Relaxed structures: F-43m GaSb(110) on Pm-3m TlCl(110)

3 cells of GaSb(110) on 4 of TlCl(110), with [1-1-2] along [001]; the film is strained by +1.5% and +1.5% in the plane and −0.7% along its normal. The learned potential PET-MAD placed the film on the substrate, for up to three pairs of terminations. DFT then relaxed up to 6 Å on each side of the interface, with the rest of the substrate held and the rest of the film rigid, and the same atoms of each slab alone.

The interface (28 Cl, 33 Ga, 33 Sb and 28 Tl atoms), relaxed in r2SCAN+rVV10:
122
Lattice="7.5924 0 0 0 10.7372 0 0 0 56" pbc="T T F"
Tl 3.785 5.367 7.302
Tl 7.582 5.367 7.302
Tl 3.785 10.735 7.302
Tl 7.582 10.735 7.302
Cl 1.888 2.689 7.37
Cl 5.684 2.689 7.37
Cl 1.888 8.058 7.37
Cl 5.684 8.058 7.37
Cl 1.896 0 9.929
Cl 5.692 0 9.929
Cl 1.896 5.369 9.929
Cl 5.692 5.369 9.929
Tl 0.003 2.684 9.985
Tl 3.8 2.684 9.985
Tl 0.003 8.053 9.985
Tl 3.8 8.053 9.985
Tl 0 0 12.736
Tl 3.796 0 12.736
Cl 1.898 2.684 12.736
Cl 5.694 2.684 12.736
Tl 0 5.369 12.736
Tl 3.796 5.369 12.736
Cl 1.898 8.053 12.736
Cl 5.694 8.053 12.736
Cl 1.898 0 15.42
Cl 5.694 0 15.42
Tl 0 2.684 15.42
Tl 3.796 2.684 15.42
Cl 1.898 5.369 15.42
Cl 5.694 5.369 15.42
Tl 0 8.053 15.42
Tl 3.796 8.053 15.42
Tl 0 0 18.104
Tl 3.796 0 18.104
Cl 1.898 2.684 18.104
Cl 5.694 2.684 18.104
Tl 0 5.369 18.104
Tl 3.796 5.369 18.104
Cl 1.898 8.053 18.104
Cl 5.694 8.053 18.104
Cl 5.716 0.014 20.708
Tl 7.583 7.994 20.701
Tl 3.798 2.495 20.829
Tl 0.017 2.809 20.813
Cl 5.696 5.37 20.792
Tl 3.895 8.179 20.91
Cl 1.919 10.685 20.854
Cl 1.891 5.473 21.024
Tl 7.474 0.011 23.285
Cl 5.793 8.114 23.342
Cl 1.832 2.666 23.405
Tl 3.807 5.114 23.424
Cl 5.719 2.547 23.521
Tl 7.345 5.435 23.833
Tl 3.657 0.792 24.725
Cl 2.063 6.912 25.342
Sb 3.095 3.26 26.83
Sb 5.691 6.718 26.765
Sb 0.615 10.377 26.771
Ga 3.166 5.948 27.172
Ga 5.889 9.264 27.406
Ga 0.784 2.175 27.485
Ga 4.233 2.422 29.072
Ga 6.774 6.018 29.076
Ga 1.736 9.529 29.074
Sb 4.25 10.466 29.104
Sb 6.743 3.341 29.161
Sb 1.719 6.864 29.171
Sb 0.484 10.451 31.241
Ga 0.484 2.389 31.274
Sb 3.005 3.291 31.263
Ga 3.023 5.97 31.286
Sb 5.537 6.875 31.264
Ga 5.55 9.548 31.265
Ga 4.28 2.394 33.406
Sb 6.796 3.298 33.406
Ga 6.811 5.973 33.406
Sb 1.734 6.877 33.406
Ga 1.749 9.552 33.406
Sb 4.265 10.456 33.406
Ga 0.484 2.394 35.552
Sb 3 3.298 35.551
Ga 3.015 5.973 35.552
Sb 5.531 6.877 35.551
Ga 5.545 9.552 35.552
Sb 0.469 10.456 35.551
Ga 4.28 2.394 37.697
Sb 6.796 3.298 37.697
Ga 6.811 5.973 37.697
Sb 1.734 6.877 37.697
Ga 1.749 9.552 37.697
Sb 4.265 10.456 37.697
Ga 0.484 2.394 39.842
Sb 3 3.298 39.842
Ga 3.015 5.973 39.842
Sb 5.531 6.877 39.842
Ga 5.545 9.552 39.842
Sb 0.469 10.456 39.842
Ga 4.28 2.394 41.987
Sb 6.796 3.298 41.987
Ga 6.811 5.973 41.987
Sb 1.734 6.877 41.987
Ga 1.749 9.552 41.987
Sb 4.265 10.456 41.987
Ga 0.495 2.388 44.122
Sb 3.019 3.287 44.147
Ga 3.026 5.967 44.122
Sb 5.55 6.866 44.147
Ga 5.557 9.546 44.122
Sb 0.488 10.445 44.147
Sb 6.777 3.311 46.252
Sb 1.715 6.891 46.252
Sb 4.246 10.47 46.252
Ga 4.258 2.411 46.358
Ga 6.789 5.99 46.358
Ga 1.728 9.569 46.358
Ga 0.846 2.126 47.902
Ga 3.377 5.705 47.902
Ga 5.907 9.284 47.902
Sb 3.152 3.181 48.664
Sb 5.683 6.76 48.664
Sb 0.621 10.339 48.664

The strained slab of F-43m GaSb(110) alone (33 Ga and 33 Sb atoms), relaxed in r2SCAN+rVV10:
66
Lattice="7.5924 0 0 0 10.7372 0 0 0 35.84" pbc="T T F"
Sb 3.151 3.183 6.971
Sb 5.682 6.761 6.971
Sb 0.62 10.341 6.971
Ga 0.843 2.13 7.721
Ga 3.375 5.709 7.721
Ga 5.905 9.287 7.721
Ga 4.249 2.407 9.278
Ga 6.78 5.986 9.278
Ga 1.718 9.565 9.278
Sb 6.768 3.311 9.368
Sb 1.707 6.89 9.367
Sb 4.238 10.469 9.368
Ga 0.489 2.385 11.498
Sb 3.014 3.287 11.471
Ga 3.02 5.965 11.498
Sb 5.545 6.865 11.471
Ga 5.551 9.543 11.499
Sb 0.483 10.445 11.471
Ga 4.279 2.39 13.629
Sb 6.795 3.294 13.629
Ga 6.81 5.969 13.629
Sb 1.734 6.873 13.629
Ga 1.748 9.548 13.629
Sb 4.264 10.452 13.629
Ga 0.483 2.39 15.774
Sb 2.999 3.294 15.774
Ga 3.014 5.969 15.774
Sb 5.53 6.873 15.774
Ga 5.545 9.548 15.774
Sb 0.468 10.452 15.774
Ga 4.279 2.39 17.92
Sb 6.795 3.294 17.919
Ga 6.81 5.969 17.92
Sb 1.734 6.873 17.919
Ga 1.748 9.548 17.92
Sb 4.264 10.452 17.919
Ga 0.483 2.39 20.065
Sb 2.999 3.294 20.065
Ga 3.014 5.969 20.065
Sb 5.53 6.873 20.065
Ga 5.545 9.548 20.065
Sb 0.468 10.452 20.065
Ga 4.279 2.39 22.21
Sb 6.795 3.294 22.21
Ga 6.81 5.969 22.21
Sb 1.734 6.873 22.21
Ga 1.748 9.548 22.21
Sb 4.264 10.452 22.21
Ga 0.494 2.384 24.345
Ga 3.025 5.963 24.345
Ga 5.556 9.542 24.345
Sb 3.018 3.282 24.37
Sb 5.549 6.862 24.37
Sb 0.487 10.441 24.37
Sb 6.776 3.307 26.474
Sb 1.714 6.886 26.474
Sb 4.245 10.466 26.474
Ga 4.258 2.407 26.581
Ga 6.788 5.986 26.581
Ga 1.727 9.565 26.581
Ga 0.845 2.122 28.125
Ga 3.376 5.701 28.125
Ga 5.907 9.28 28.125
Sb 3.151 3.177 28.887
Sb 5.682 6.756 28.887
Sb 0.62 10.335 28.887
